Relaxed structures: Fm-3m SrSe(100) on Fm-3m CaTe(100)

5 cells of SrSe(100) on 5 of CaTe(100), with [03-1] along [01-3]; the film is strained by +1.7% and +1.7% in the plane and −0.3% along its normal. The learned potential PET-MAD placed the film on the substrate, for up to three pairs of terminations. DFT then relaxed up to 6 Å on each side of the interface, with the rest of the substrate held and the rest of the film rigid, and the same atoms of each slab alone.

The interface (30 Ca, 30 Se, 30 Sr and 30 Te atoms), relaxed in r2SCAN+rVV10:
120
Lattice="4.497 8.994 0 -8.994 4.497 0 0 0 48" pbc="T T F"
Te -8.991 4.496 6.517
Te -4.494 4.496 6.517
Te 0.003 4.496 6.517
Te -4.494 8.993 6.517
Te 0.003 8.993 6.517
Ca -2.244 2.248 6.681
Ca -6.741 6.745 6.681
Ca -2.244 6.745 6.681
Ca 2.253 6.745 6.681
Ca -2.244 11.242 6.681
Ca -8.987 4.5 9.722
Ca -4.49 4.5 9.722
Ca 0.007 4.5 9.722
Ca -4.49 8.997 9.722
Ca 0.007 8.997 9.722
Te -2.246 2.25 9.774
Te -6.743 6.747 9.774
Te -2.246 6.747 9.774
Te 2.251 6.747 9.774
Te -2.246 11.244 9.774
Te 0 0 12.927
Ca -2.248 2.248 12.927
Te -4.497 4.497 12.927
Te 0 4.497 12.927
Ca -6.745 6.745 12.927
Ca -2.248 6.745 12.927
Ca 2.248 6.745 12.927
Te -4.497 8.994 12.927
Te 0 8.994 12.927
Ca -2.248 11.242 12.927
Ca 0 0 16.107
Te -2.248 2.248 16.107
Ca -4.497 4.497 16.107
Ca 0 4.497 16.107
Te -6.745 6.745 16.107
Te -2.248 6.745 16.107
Te 2.248 6.745 16.107
Ca -4.497 8.994 16.107
Ca 0 8.994 16.107
Te -2.248 11.242 16.107
Te 0.009 4.507 19.23
Te -0.001 8.976 19.227
Ca -2.256 2.264 19.3
Te -4.483 4.49 19.298
Ca -6.731 6.7 19.304
Ca -2.292 6.733 19.296
Ca 2.273 6.743 19.275
Te -4.498 9.001 19.266
Te 4.473 8.994 19.289
Ca -2.239 11.279 19.306
Ca -0.024 8.937 22.249
Ca 0.047 4.504 22.263
Ca -4.475 9.032 22.376
Te -2.243 2.28 22.502
Te -6.762 6.681 22.456
Te 2.254 6.718 22.506
Te -2.292 6.768 22.505
Ca 4.41 9.026 22.47
Te -2.197 11.266 22.472
Ca -4.457 4.467 22.62
Se -4.049 4.16 25.786
Se 3.29 9.477 25.864
Sr -0.864 3.617 26.018
Sr -7.124 4.616 25.987
Sr 2.713 6.376 25.984
Se -0.373 6.854 25.962
Sr -3.498 7.268 25.992
Se -6.714 7.79 26.047
Sr -0.006 10.016 26.026
Se -3.167 10.348 26.003
Se -0.889 3.664 29.046
Sr -4.014 4.144 29.043
Se -7.135 4.572 29.048
Sr 3.214 9.501 29.032
Se 0.06 9.999 29.039
Se 2.736 6.394 29.086
Sr -0.394 6.825 29.05
Se -3.541 7.249 29.066
Sr -6.693 7.742 29.071
Sr -3.13 10.41 29.059
Sr -0.854 3.677 32.162
Se -4.002 4.126 32.162
Sr -7.15 4.576 32.162
Sr 2.743 6.375 32.162
Se -0.405 6.825 32.162
Sr -3.553 7.274 32.162
Se -6.7 7.724 32.162
Se 3.193 9.523 32.162
Sr 0.045 9.973 32.162
Se -3.103 10.422 32.162
Se -0.854 3.677 35.278
Sr -4.002 4.126 35.278
Se -7.15 4.576 35.278
Se 2.743 6.375 35.278
Sr -0.405 6.825 35.278
Se -3.553 7.274 35.278
Sr -6.7 7.724 35.278
Sr 3.193 9.523 35.278
Se 0.045 9.973 35.278
Sr -3.103 10.422 35.278
Sr -0.846 3.681 38.4
Se -4.001 4.128 38.375
Sr -7.142 4.581 38.4
Sr 2.751 6.379 38.4
Se -0.403 6.826 38.375
Sr -3.544 7.279 38.4
Se -6.699 7.726 38.375
Se 3.194 9.525 38.375
Sr 0.053 9.977 38.4
Se -3.101 10.424 38.375
Sr -3.999 4.128 41.417
Sr -0.402 6.827 41.417
Sr -6.697 7.726 41.417
Sr 3.196 9.525 41.417
Sr -3.1 10.424 41.417
Se -0.852 3.679 41.5
Se -7.148 4.578 41.5
Se 2.746 6.377 41.5
Se -3.55 7.277 41.5
Se 0.047 9.975 41.5

The strained slab of Fm-3m SrSe(100) alone (30 Se and 30 Sr atoms), relaxed in r2SCAN+rVV10:
60
Lattice="4.497 8.994 0 -8.994 4.497 0 0 0 28.8" pbc="T T F"
Se -4.001 4.125 6.621
Se -0.404 6.823 6.621
Se -6.7 7.723 6.621
Se 3.194 9.521 6.621
Se -3.102 10.421 6.621
Sr -0.853 3.674 6.703
Sr -7.149 4.574 6.703
Sr 2.745 6.372 6.703
Sr -3.551 7.272 6.703
Sr 0.047 9.97 6.703
Se -0.855 3.675 9.745
Sr -4.002 4.123 9.72
Se -7.151 4.574 9.745
Se 2.742 6.373 9.745
Sr -0.404 6.822 9.72
Se -3.553 7.272 9.745
Sr -6.7 7.721 9.72
Sr 3.194 9.52 9.72
Se 0.044 9.97 9.745
Sr -3.102 10.419 9.72
Sr -0.856 3.673 12.841
Se -4.004 4.122 12.841
Sr -7.152 4.572 12.841
Sr 2.741 6.371 12.841
Se -0.407 6.821 12.841
Sr -3.555 7.27 12.841
Se -6.702 7.72 12.841
Se 3.191 9.519 12.841
Sr 0.043 9.969 12.841
Se -3.105 10.418 12.841
Se -0.856 3.673 15.957
Sr -4.004 4.122 15.957
Se -7.152 4.572 15.957
Se 2.741 6.371 15.957
Sr -0.407 6.821 15.957
Se -3.555 7.27 15.957
Sr -6.702 7.72 15.957
Sr 3.191 9.519 15.957
Se 0.043 9.969 15.957
Sr -3.105 10.418 15.957
Sr -0.848 3.677 19.079
Se -4.003 4.124 19.054
Sr -7.144 4.577 19.079
Sr 2.749 6.375 19.079
Se -0.405 6.822 19.054
Sr -3.546 7.275 19.079
Se -6.701 7.722 19.054
Se 3.193 9.521 19.054
Sr 0.051 9.973 19.079
Se -3.103 10.42 19.054
Sr -4.001 4.125 22.097
Sr -0.403 6.823 22.097
Sr -6.699 7.722 22.097
Sr 3.194 9.521 22.097
Sr -3.102 10.42 22.097
Se -0.854 3.675 22.179
Se -7.15 4.574 22.179
Se 2.744 6.373 22.179
Se -3.552 7.273 22.179
Se 0.045 9.971 22.179
